Relaxed structures: Pnma TiSi(110) on I4/mmm TiGa3(001)

3 cells of TiSi(110) on 8 of TiGa3(001), with [1-10] along [100]; the film is strained by +0.8% and +0.3% in the plane and +0.0% along its normal. The learned potential PET-MAD placed the film on the substrate, for up to three pairs of terminations. DFT then relaxed up to 6 Å on each side of the interface, with the rest of the substrate held and the rest of the film rigid, and the same atoms of each slab alone.

The interface (72 Ga, 48 Si and 72 Ti atoms), relaxed in r2SCAN+rVV10:
192
Lattice="7.5015 0 0 0 15.003 0 0 0 38.4" pbc="T T F"
Ga 1.875 0.003 7.01
Ga 5.626 0.003 7.01
Ga 0.002 1.879 7.015
Ga 3.753 1.879 7.015
Ga 1.875 3.753 7.01
Ga 5.626 3.753 7.01
Ga 0.002 5.629 7.015
Ga 3.753 5.629 7.015
Ga 1.875 7.504 7.01
Ga 5.626 7.504 7.01
Ga 0.002 9.38 7.015
Ga 3.753 9.38 7.015
Ga 1.875 11.255 7.01
Ga 5.626 11.255 7.01
Ga 0.002 13.131 7.015
Ga 3.753 13.131 7.015
Ga 1.88 1.872 9.142
Ga 5.63 1.872 9.142
Ga 1.88 5.623 9.142
Ga 5.63 5.623 9.142
Ga 1.88 9.373 9.142
Ga 5.63 9.373 9.142
Ga 1.88 13.124 9.142
Ga 5.63 13.124 9.142
Ti 0.001 3.745 9.255
Ti 3.752 3.745 9.255
Ti 0.001 7.496 9.255
Ti 3.752 7.496 9.255
Ti 0.001 11.247 9.255
Ti 3.752 11.247 9.255
Ti 0.001 14.998 9.255
Ti 3.752 14.998 9.255
Ga 1.876 0.001 11.354
Ga 5.627 0.001 11.354
Ga 0.003 1.877 11.353
Ga 3.753 1.877 11.353
Ga 1.876 3.752 11.354
Ga 5.627 3.752 11.354
Ga 0.003 5.627 11.353
Ga 3.753 5.627 11.353
Ga 1.876 7.503 11.354
Ga 5.627 7.503 11.354
Ga 0.003 9.378 11.353
Ga 3.753 9.378 11.353
Ga 1.876 11.254 11.354
Ga 5.627 11.254 11.354
Ga 0.003 13.129 11.353
Ga 3.753 13.129 11.353
Ga 0.029 0.013 13.531
Ti 5.619 1.877 13.519
Ti 5.63 5.619 13.54
Ti 1.878 9.352 13.524
Ti 5.631 9.363 13.516
Ga 0.009 11.239 13.53
Ga 3.746 11.236 13.538
Ti 1.884 13.122 13.527
Ti 5.617 13.143 13.482
Ga 3.724 0.014 13.573
Ti 1.885 1.897 13.559
Ga 0.009 3.758 13.578
Ga 3.748 3.761 13.583
Ti 1.879 5.631 13.561
Ga 0.006 7.487 13.601
Ga 3.755 7.491 13.593
Ga 5.654 15.001 15.541
Ga 5.614 11.177 15.591
Ga 0.09 13.107 15.626
Ga 0.14 1.894 15.707
Ga 5.638 3.849 15.674
Ga 5.614 7.504 15.716
Ga 7.5 9.345 15.739
Ga 3.741 9.374 15.743
Ga 1.878 11.169 15.732
Ga 3.625 13.104 15.678
Ga 3.617 1.892 15.753
Ga 1.881 3.837 15.822
Ga 3.73 5.64 15.789
Ga 0.019 5.682 15.803
Ga 1.884 7.526 15.812
Ga 1.89 14.987 15.822
Ga 5.616 1.819 17.376
Ga 5.559 13.173 17.37
Ti 7.433 11.248 17.643
Ti 0.029 3.803 17.811
Ti 3.771 11.312 17.783
Ti 7.496 14.895 17.798
Ti 3.698 3.632 17.908
Ti 3.713 7.521 17.876
Ga 5.531 5.584 18.016
Ti 0.11 7.587 17.951
Ga 5.53 9.408 18.053
Ti 3.584 14.969 18.17
Ga 1.706 12.969 18.364
Ga 1.565 1.86 18.7
Ga 2.026 5.55 18.727
Ga 1.999 9.637 18.787
Ti 6.171 2.45 19.788
Ti 6.094 12.466 19.77
Ti 5.805 7.459 19.932
Si 7.107 9.931 19.898
Si 7.1 5.202 19.956
Si 6.89 0.038 20.142
Si 3.658 2.387 20.128
Si 3.56 12.643 20.06
Si 3.378 7.562 20.337
Ti 4.31 4.955 20.622
Ti 4.287 9.983 20.636
Ti 4.389 14.957 20.911
Ti 1.471 3.666 21.029
Ti 1.438 13.72 21.18
Ti 1.347 8.682 21.352
Si 2.136 1.14 21.49
Si 2.13 11.148 21.458
Si 2.072 6.086 21.562
Si 6.479 3.692 21.89
Si 6.399 8.687 21.942
Si 6.476 13.626 21.958
Ti 7.143 6.247 22.344
Ti 7.204 11.196 22.297
Ti 7.193 1.235 22.362
Ti 4.291 2.473 22.718
Ti 4.263 12.517 22.706
Ti 4.259 7.489 22.767
Si 5.01 5.064 23.146
Si 5.005 10.107 23.164
Si 5.066 0.074 23.251
Si 1.805 2.562 23.411
Si 1.807 12.541 23.432
Si 1.796 7.533 23.507
Ti 2.556 4.968 23.863
Ti 2.549 9.98 23.86
Ti 2.565 14.984 23.867
Ti 7.153 3.699 24.353
Ti 7.144 8.709 24.367
Ti 7.177 13.712 24.377
Si 0.434 1.133 24.767
Si 0.405 6.111 24.769
Si 0.416 11.129 24.753
Si 4.668 3.622 25.031
Si 4.663 8.635 25.042
Si 4.667 13.61 25.05
Ti 5.433 1.194 25.462
Ti 5.433 6.195 25.462
Ti 5.433 11.196 25.462
Ti 2.519 2.488 25.934
Ti 2.519 7.489 25.934
Ti 2.519 12.49 25.934
Si 3.278 0.067 26.349
Si 3.278 5.068 26.349
Si 3.278 10.069 26.349
Si 0.053 2.565 26.621
Si 0.053 7.566 26.621
Si 0.053 12.567 26.621
Ti 0.802 4.977 27.011
Ti 0.802 9.978 27.011
Ti 0.802 14.979 27.011
Ti 5.426 3.705 27.519
Ti 5.426 8.706 27.519
Ti 5.426 13.707 27.519
Si 6.175 1.145 27.922
Si 6.175 6.147 27.922
Si 6.175 11.148 27.922
Si 2.96 3.595 28.159
Si 2.96 8.596 28.159
Si 2.96 13.597 28.159
Ti 3.726 1.198 28.616
Ti 3.726 6.199 28.616
Ti 3.726 11.2 28.616
Ti 0.821 2.469 29.066
Ti 0.821 7.47 29.066
Ti 0.821 12.471 29.066
Si 1.569 0.031 29.435
Si 1.569 5.032 29.435
Si 1.569 10.033 29.435
Si 5.902 2.531 29.945
Si 5.902 7.532 29.945
Si 5.902 12.533 29.945
Ti 6.618 4.979 30.119
Ti 6.618 9.98 30.119
Ti 6.618 14.981 30.119
Ti 3.688 3.722 30.542
Ti 3.688 8.723 30.542
Ti 3.688 13.724 30.542
Si 4.481 1.127 31.191
Si 4.481 6.128 31.191
Si 4.481 11.13 31.191
Si 1.191 3.802 31.424
Si 1.191 8.803 31.424
Si 1.191 13.804 31.424
Ti 2.008 1.304 31.486
Ti 2.008 6.305 31.486
Ti 2.008 11.306 31.486

The strained slab of Pnma TiSi(110) alone (48 Si and 48 Ti atoms), relaxed in r2SCAN+rVV10:
96
Lattice="7.5015 0 0 0 15.003 0 0 0 25.6" pbc="T T F"
Ti 6.016 2.386 6.99
Si 6.841 4.88 7.041
Ti 6.016 7.387 6.99
Si 6.841 9.881 7.041
Ti 6.016 12.388 6.99
Si 6.841 14.882 7.041
Si 3.565 2.589 7.291
Si 3.565 7.59 7.291
Si 3.565 12.591 7.291
Ti 4.372 4.974 7.928
Ti 4.372 9.975 7.928
Ti 4.372 14.976 7.928
Ti 1.416 3.729 8.345
Ti 1.416 8.73 8.345
Ti 1.416 13.731 8.345
Si 2.151 1.166 8.534
Si 2.151 6.167 8.534
Si 2.151 11.168 8.534
Si 6.467 3.665 9.044
Si 6.467 8.666 9.044
Si 6.467 13.667 9.044
Ti 7.213 1.226 9.375
Ti 7.213 6.227 9.375
Ti 7.213 11.228 9.375
Ti 4.316 2.489 9.874
Ti 4.316 7.49 9.874
Ti 4.316 12.491 9.874
Si 5.077 0.078 10.331
Si 5.077 5.079 10.331
Si 5.077 10.079 10.331
Si 1.849 2.539 10.551
Si 1.849 7.54 10.551
Si 1.849 12.541 10.551
Ti 2.597 4.974 10.966
Ti 2.597 9.975 10.966
Ti 2.597 14.976 10.966
Ti 7.21 3.705 11.463
Ti 7.21 8.706 11.463
Ti 7.21 13.707 11.463
Si 0.46 1.123 11.85
Si 0.46 6.124 11.85
Si 0.46 11.125 11.85
Si 4.719 3.62 12.163
Si 4.719 8.621 12.163
Si 4.719 13.622 12.163
Ti 5.486 1.199 12.566
Ti 5.486 6.2 12.566
Ti 5.486 11.201 12.566
Ti 2.572 2.494 13.038
Ti 2.572 7.495 13.038
Ti 2.572 12.495 13.038
Si 3.331 0.072 13.453
Si 3.331 5.073 13.453
Si 3.331 10.074 13.453
Si 0.106 2.57 13.724
Si 0.106 7.571 13.724
Si 0.106 12.572 13.724
Ti 0.855 4.983 14.115
Ti 0.855 9.984 14.115
Ti 0.855 14.985 14.115
Ti 5.479 3.71 14.623
Ti 5.479 8.711 14.623
Ti 5.479 13.712 14.623
Si 6.228 1.151 15.026
Si 6.228 6.152 15.026
Si 6.228 11.153 15.026
Si 3.013 3.601 15.262
Si 3.013 8.602 15.262
Si 3.013 13.603 15.262
Ti 3.779 1.204 15.719
Ti 3.779 6.205 15.719
Ti 3.779 11.206 15.719
Ti 0.874 2.474 16.169
Ti 0.874 7.475 16.169
Ti 0.874 12.476 16.169
Si 1.622 0.036 16.539
Si 1.622 5.037 16.539
Si 1.622 10.038 16.539
Si 5.955 2.537 17.048
Si 5.955 7.538 17.048
Si 5.955 12.539 17.048
Ti 6.671 4.984 17.223
Ti 6.671 9.985 17.223
Ti 6.671 14.986 17.223
Ti 3.742 3.728 17.645
Ti 3.742 8.729 17.645
Ti 3.742 13.73 17.645
Si 4.534 1.133 18.294
Si 4.534 6.134 18.294
Si 4.534 11.135 18.294
Si 1.244 3.807 18.528
Si 1.244 8.808 18.528
Si 1.244 13.809 18.528
Ti 2.061 1.309 18.589
Ti 2.061 6.31 18.589
Ti 2.061 11.311 18.589

The interface (72 Ga, 48 Si and 72 Ti atoms), relaxed in r2SCAN+rVV10:
192
Lattice="7.5015 0 0 0 15.003 0 0 0 38.4" pbc="T T F"
Ga 1.875 0.003 6.87
Ga 5.626 0.003 6.87
Ga 0.002 1.879 6.875
Ga 3.753 1.879 6.875
Ga 1.875 3.753 6.87
Ga 5.626 3.753 6.87
Ga 0.002 5.629 6.875
Ga 3.753 5.629 6.875
Ga 1.875 7.504 6.87
Ga 5.626 7.504 6.87
Ga 0.002 9.38 6.875
Ga 3.753 9.38 6.875
Ga 1.875 11.255 6.87
Ga 5.626 11.255 6.87
Ga 0.002 13.131 6.875
Ga 3.753 13.131 6.875
Ga 1.88 1.872 9.002
Ga 5.63 1.872 9.002
Ga 1.88 5.623 9.002
Ga 5.63 5.623 9.002
Ga 1.88 9.373 9.002
Ga 5.63 9.373 9.002
Ga 1.88 13.124 9.002
Ga 5.63 13.124 9.002
Ti 0.001 3.745 9.115
Ti 3.752 3.745 9.115
Ti 0.001 7.496 9.115
Ti 3.752 7.496 9.115
Ti 0.001 11.247 9.115
Ti 3.752 11.247 9.115
Ti 0.001 14.998 9.115
Ti 3.752 14.998 9.115
Ga 1.876 0.001 11.214
Ga 5.627 0.001 11.214
Ga 0.003 1.877 11.213
Ga 3.753 1.877 11.213
Ga 1.876 3.752 11.214
Ga 5.627 3.752 11.214
Ga 0.003 5.627 11.213
Ga 3.753 5.627 11.213
Ga 1.876 7.503 11.214
Ga 5.627 7.503 11.214
Ga 0.003 9.378 11.213
Ga 3.753 9.378 11.213
Ga 1.876 11.254 11.214
Ga 5.627 11.254 11.214
Ga 0.003 13.129 11.213
Ga 3.753 13.129 11.213
Ga 3.755 0.008 13.351
Ga 7.475 0 13.372
Ti 1.846 1.889 13.399
Ti 5.615 1.877 13.427
Ga 3.743 3.739 13.39
Ga 7.469 3.757 13.39
Ti 1.868 5.615 13.402
Ti 5.601 5.613 13.432
Ga 3.76 7.494 13.415
Ga 7.475 7.484 13.395
Ti 1.878 9.353 13.375
Ti 5.624 9.361 13.424
Ga 3.771 11.237 13.375
Ga 7.479 11.235 13.38
Ti 1.868 13.123 13.37
Ti 5.629 13.126 13.394
Ga 1.869 0.06 15.4
Ga 1.873 11.169 15.383
Ga 1.862 3.694 15.537
Ga 1.868 7.531 15.492
Ga 3.966 13.094 15.492
Ga 7.335 13.14 15.538
Ga 3.735 1.858 15.589
Ga 7.423 1.884 15.592
Ga 3.86 5.618 15.56
Ga 7.37 5.581 15.558
Ga 3.813 9.386 15.606
Ga 7.453 9.358 15.602
Ga 5.605 0.042 15.667
Ga 5.566 3.71 15.719
Ga 5.582 7.513 15.685
Ga 5.657 11.189 15.699
Ga 1.962 13.102 16.931
Ga 1.961 5.64 17.253
Ga 1.666 1.732 17.533
Ga 1.9 9.459 17.47
Ti 7.47 7.395 17.584
Ti 0.121 11.353 17.708
Ti 3.686 14.95 17.704
Ti 3.846 11.252 17.805
Ga 5.639 1.778 17.92
Ti 3.651 3.57 17.87
Ti 7.331 3.978 17.865
Ti 7.462 14.754 17.884
Ti 3.785 7.701 18.02
Ga 5.48 13.171 18.421
Ga 5.79 9.432 18.456
Ga 5.253 5.568 18.614
Si 1.754 13.098 19.297
Si 1.69 3.176 19.437
Si 1.556 8.005 19.415
Ti 2.266 5.64 19.793
Ti 2.192 0.693 19.919
Ti 2.145 10.62 19.867
Ti 7.023 1.927 20.229
Ti 6.859 6.959 20.249
Ti 6.88 11.946 20.257
Si 7.482 9.508 20.414
Si 0.081 4.525 20.488
Si 4.281 11.979 20.529
Si 0.099 14.491 20.503
Si 4.408 1.943 20.568
Si 4.347 7.008 20.661
Ti 5.147 4.407 21.23
Ti 5.152 14.453 21.165
Ti 5.087 9.453 21.27
Ti 2.328 3.179 21.796
Ti 2.242 8.208 21.789
Ti 2.252 13.205 21.784
Si 3.059 5.61 22.143
Si 3.107 0.609 22.183
Si 3.028 10.627 22.163
Si 7.302 3.123 22.423
Si 7.259 8.144 22.427
Si 7.265 13.122 22.428
Ti 0.561 0.69 22.805
Ti 0.531 5.704 22.816
Ti 0.523 10.686 22.804
Ti 5.138 1.982 23.239
Ti 5.116 6.98 23.245
Ti 5.105 11.976 23.211
Si 5.884 4.553 23.694
Si 5.87 9.555 23.712
Si 5.867 14.553 23.68
Si 2.666 2.029 24.011
Si 2.647 7.03 23.998
Si 2.644 12.041 23.999
Ti 3.409 4.457 24.416
Ti 3.399 9.453 24.416
Ti 3.4 14.451 24.428
Ti 0.499 3.175 24.874
Ti 0.499 8.176 24.874
Ti 0.499 13.177 24.874
Si 1.248 0.594 25.285
Si 1.248 5.595 25.285
Si 1.248 10.596 25.285
Si 5.511 3.087 25.571
Si 5.511 8.088 25.571
Si 5.511 13.089 25.571
Ti 6.27 0.666 25.984
Ti 6.27 5.667 25.984
Ti 6.27 10.668 25.984
Ti 3.377 1.948 26.437
Ti 3.377 6.949 26.437
Ti 3.377 11.95 26.437
Si 4.139 4.542 26.854
Si 4.139 9.543 26.854
Si 4.139 14.544 26.854
Si 0.91 2.055 27.12
Si 0.91 7.056 27.12
Si 0.91 12.057 27.12
Ti 1.681 4.459 27.582
Ti 1.681 9.46 27.582
Ti 1.681 14.461 27.582
Ti 6.27 3.182 28.025
Ti 6.27 8.183 28.025
Ti 6.27 13.184 28.025
Si 7.029 0.628 28.395
Si 7.029 5.63 28.395
Si 7.029 10.63 28.395
Si 3.784 3.091 28.706
Si 3.784 8.092 28.706
Si 3.784 13.093 28.706
Ti 4.563 0.672 29.122
Ti 4.563 5.673 29.122
Ti 4.563 10.674 29.122
Ti 1.682 1.912 29.516
Ti 1.682 6.913 29.516
Ti 1.682 11.914 29.516
Si 2.444 4.448 30.175
Si 2.444 9.449 30.175
Si 2.444 14.45 30.175
Si 6.806 1.954 30.443
Si 6.806 6.955 30.443
Si 6.806 11.956 30.443
Ti 7.415 4.417 30.525
Ti 7.415 9.418 30.525
Ti 7.415 14.419 30.525
Ti 4.675 3.18 31.027
Ti 4.675 8.181 31.027
Ti 4.675 13.182 31.027
Si 5.277 0.656 31.643
Si 5.277 5.657 31.643
Si 5.277 10.658 31.643

The strained slab of Pnma TiSi(110) alone (48 Si and 48 Ti atoms), relaxed in r2SCAN+rVV10:
96
Lattice="7.5015 0 0 0 15.003 0 0 0 25.6" pbc="T T F"
Si 1.534 3.112 6.565
Si 1.534 8.113 6.565
Si 1.534 13.114 6.565
Ti 2.16 0.661 7.174
Ti 2.16 5.662 7.174
Ti 2.16 10.663 7.174
Ti 6.913 1.891 7.67
Si 0.011 4.442 7.737
Ti 6.913 6.892 7.67
Si 0.011 9.443 7.737
Ti 6.913 11.893 7.67
Si 0.011 14.444 7.737
Si 4.385 1.95 8.035
Si 4.385 6.951 8.035
Si 4.385 11.952 8.035
Ti 5.152 4.414 8.683
Ti 5.152 9.415 8.683
Ti 5.152 14.416 8.683
Ti 2.259 3.163 9.064
Ti 2.259 8.164 9.064
Ti 2.259 13.165 9.064
Si 3.04 0.578 9.498
Si 3.04 5.579 9.498
Si 3.04 10.58 9.498
Si 7.287 3.115 9.8
Si 7.287 8.117 9.8
Si 7.287 13.117 9.8
Ti 0.541 0.668 10.169
Ti 0.541 5.669 10.169
Ti 0.541 10.67 10.169
Ti 5.129 1.937 10.632
Ti 5.129 6.938 10.632
Ti 5.129 11.939 10.632
Si 5.901 4.522 11.102
Si 5.901 9.523 11.102
Si 5.901 14.524 11.102
Si 2.647 2.016 11.347
Si 2.647 7.017 11.347
Si 2.647 12.018 11.347
Ti 3.413 4.432 11.769
Ti 3.413 9.433 11.769
Ti 3.413 14.434 11.769
Ti 0.51 3.15 12.245
Ti 0.51 8.151 12.245
Ti 0.51 13.152 12.245
Si 1.259 0.57 12.657
Si 1.259 5.571 12.657
Si 1.259 10.572 12.657
Si 5.522 3.062 12.943
Si 5.522 8.063 12.943
Si 5.522 13.064 12.943
Ti 6.281 0.641 13.356
Ti 6.281 5.642 13.356
Ti 6.281 10.643 13.356
Ti 3.388 1.923 13.809
Ti 3.388 6.924 13.809
Ti 3.388 11.925 13.809
Si 4.15 4.518 14.226
Si 4.15 9.519 14.226
Si 4.15 14.52 14.226
Si 0.921 2.031 14.492
Si 0.921 7.032 14.492
Si 0.921 12.033 14.492
Ti 1.692 4.434 14.954
Ti 1.692 9.435 14.954
Ti 1.692 14.436 14.954
Ti 6.281 3.157 15.397
Ti 6.281 8.158 15.397
Ti 6.281 13.159 15.397
Si 7.04 0.604 15.767
Si 7.04 5.605 15.767
Si 7.04 10.606 15.767
Si 3.795 3.066 16.078
Si 3.795 8.067 16.078
Si 3.795 13.068 16.078
Ti 4.574 0.647 16.494
Ti 4.574 5.648 16.494
Ti 4.574 10.649 16.494
Ti 1.693 1.887 16.888
Ti 1.693 6.888 16.888
Ti 1.693 11.889 16.888
Si 2.455 4.424 17.547
Si 2.455 9.425 17.547
Si 2.455 14.426 17.547
Si 6.817 1.93 17.815
Si 6.817 6.93 17.815
Si 6.817 11.931 17.815
Ti 7.425 4.393 17.897
Ti 7.425 9.394 17.897
Ti 7.425 14.395 17.897
Ti 4.686 3.156 18.399
Ti 4.686 8.157 18.399
Ti 4.686 13.158 18.399
Si 5.287 0.631 19.015
Si 5.287 5.633 19.015
Si 5.287 10.633 19.015

The interface (72 Ga, 48 Si and 72 Ti atoms), relaxed in r2SCAN+rVV10:
192
Lattice="7.5015 0 0 0 15.003 0 0 0 38.4" pbc="T T F"
Ga 0.005 3.735 6.981
Ga 3.756 3.735 6.981
Ga 0.005 7.486 6.981
Ga 3.756 7.486 6.981
Ga 0.005 11.237 6.981
Ga 3.756 11.237 6.981
Ga 0.005 14.988 6.981
Ga 3.756 14.988 6.981
Ti 1.88 1.864 7.298
Ti 5.63 1.864 7.298
Ti 1.88 5.615 7.298
Ti 5.63 5.615 7.298
Ti 1.88 9.365 7.298
Ti 5.63 9.365 7.298
Ti 1.88 13.116 7.298
Ti 5.63 13.116 7.298
Ga 0.003 1.872 9.391
Ga 3.754 1.872 9.391
Ga 1.882 3.747 9.39
Ga 5.632 3.747 9.39
Ga 0.003 5.623 9.391
Ga 3.754 5.623 9.391
Ga 1.882 7.498 9.39
Ga 5.632 7.498 9.39
Ga 0.003 9.374 9.391
Ga 3.754 9.374 9.391
Ga 1.882 11.248 9.39
Ga 5.632 11.248 9.39
Ga 0.003 13.124 9.391
Ga 3.754 13.124 9.391
Ga 1.882 14.999 9.39
Ga 5.632 14.999 9.39
Ga 1.878 1.871 11.523
Ga 5.629 1.871 11.523
Ga 1.878 5.622 11.523
Ga 5.629 5.622 11.523
Ga 1.878 9.373 11.523
Ga 5.629 9.373 11.523
Ga 1.878 13.124 11.523
Ga 5.629 13.124 11.523
Ti 0.001 3.747 11.639
Ti 3.752 3.747 11.639
Ti 0.001 7.498 11.639
Ti 3.752 7.498 11.639
Ti 0.001 11.248 11.639
Ti 3.752 11.248 11.639
Ti 0.001 14.999 11.639
Ti 3.752 14.999 11.639
Ga 0.011 9.339 13.747
Ga 1.891 11.247 13.723
Ga 5.616 11.244 13.717
Ga 0.021 13.151 13.74
Ga 1.882 0.006 13.781
Ga 5.64 0.022 13.773
Ga 0.016 1.897 13.821
Ga 3.751 1.881 13.786
Ga 5.646 3.746 13.841
Ga 1.857 3.753 13.809
Ga 0.002 5.6 13.834
Ga 3.746 5.616 13.8
Ga 1.863 7.484 13.79
Ga 5.624 7.465 13.782
Ga 3.74 9.344 13.76
Ga 3.749 13.141 13.754
Ga 0.028 11.241 15.685
Ti 5.607 9.316 15.815
Ga 3.71 11.247 15.808
Ti 5.656 13.166 15.823
Ga 0.045 0.011 15.888
Ga 3.737 0.004 15.888
Ga 3.71 3.745 15.871
Ga 3.691 7.48 15.93
Ga 0.011 7.481 15.953
Ti 1.859 9.361 16.046
Ti 1.873 13.122 16.033
Ti 1.871 1.857 16.068
Ti 5.673 1.892 16.069
Ti 1.85 5.626 16.102
Ti 5.618 5.622 16.079
Ga 0.041 3.753 16.176
Ga 5.65 11.244 17.51
Ga 5.666 14.834 17.817
Ga 5.551 7.676 17.896
Ga 3.688 1.927 17.986
Ga 7.433 9.53 17.965
Ga 1.82 11.255 18.012
Ga 5.515 3.734 18.083
Ga 3.644 5.513 18.063
Ga 7.483 12.956 18.126
Ga 3.821 9.548 18.157
Ga 3.927 12.953 18.155
Ga 0.203 1.713 18.288
Ga 0.146 5.742 18.253
Ga 2.046 14.699 18.403
Ga 1.856 3.684 18.465
Ga 1.92 7.774 18.524
Ti 5.593 1.383 19.81
Ti 5.587 6.073 19.878
Ti 5.548 11.178 19.961
Si 6.762 3.854 20.12
Si 6.502 8.697 20.052
Si 6.396 13.886 20.106
Si 3.016 11.302 20.206
Si 3.097 1.233 20.305
Si 3.123 6.308 20.359
Ti 3.907 3.695 20.611
Ti 3.916 8.712 20.75
Ti 3.86 13.717 20.784
Ti 0.995 2.401 21.21
Ti 0.979 7.39 21.24
Ti 0.93 12.422 21.229
Si 1.693 4.855 21.511
Si 1.661 9.851 21.514
Si 1.629 14.85 21.524
Si 6.021 2.413 21.962
Si 6.016 7.376 21.965
Si 6.006 12.429 21.997
Ti 6.762 4.968 22.388
Ti 6.737 9.97 22.356
Ti 6.744 14.985 22.368
Ti 3.847 1.231 22.786
Ti 3.864 6.232 22.824
Ti 3.83 11.235 22.754
Si 4.582 3.814 23.184
Si 4.596 8.815 23.218
Si 4.583 13.832 23.23
Si 1.374 1.277 23.479
Si 1.385 6.278 23.482
Si 1.367 11.278 23.476
Ti 2.132 3.716 23.881
Ti 2.129 8.716 23.887
Ti 2.112 13.717 23.889
Ti 6.734 2.455 24.386
Ti 6.739 7.445 24.386
Ti 6.727 12.457 24.404
Si 7.5 4.867 24.8
Si 7.488 9.866 24.787
Si 7.488 14.873 24.795
Si 4.244 2.374 25.072
Si 4.246 7.373 25.085
Si 4.235 12.364 25.074
Ti 5.004 4.939 25.489
Ti 5.004 9.941 25.489
Ti 5.004 14.942 25.489
Ti 2.09 1.233 25.961
Ti 2.09 6.234 25.961
Ti 2.09 11.235 25.961
Si 2.849 3.813 26.376
Si 2.849 8.814 26.376
Si 2.849 13.815 26.376
Si 7.125 1.31 26.648
Si 7.125 6.311 26.648
Si 7.125 11.312 26.648
Ti 0.373 3.722 27.038
Ti 0.373 8.723 27.038
Ti 0.373 13.724 27.038
Ti 4.997 2.45 27.546
Ti 4.997 7.451 27.546
Ti 4.997 12.452 27.546
Si 5.746 4.891 27.949
Si 5.746 9.892 27.949
Si 5.746 14.893 27.949
Si 2.531 2.34 28.186
Si 2.531 7.341 28.186
Si 2.531 12.342 28.186
Ti 3.297 4.944 28.642
Ti 3.297 9.945 28.642
Ti 3.297 14.946 28.642
Ti 0.392 1.214 29.093
Ti 0.392 6.215 29.093
Ti 0.392 11.216 29.093
Si 1.14 3.777 29.462
Si 1.14 8.778 29.462
Si 1.14 13.779 29.462
Si 5.473 1.276 29.972
Si 5.473 6.277 29.972
Si 5.473 11.278 29.972
Ti 6.189 3.724 30.146
Ti 6.189 8.725 30.146
Ti 6.189 13.726 30.146
Ti 3.26 2.467 30.569
Ti 3.26 7.468 30.569
Ti 3.26 12.469 30.569
Si 4.052 4.873 31.218
Si 4.052 9.874 31.218
Si 4.052 14.875 31.218
Ti 1.579 0.049 31.513
Si 0.762 2.547 31.451
Ti 1.579 5.05 31.513
Si 0.762 7.548 31.451
Ti 1.579 10.051 31.513
Si 0.762 12.549 31.451
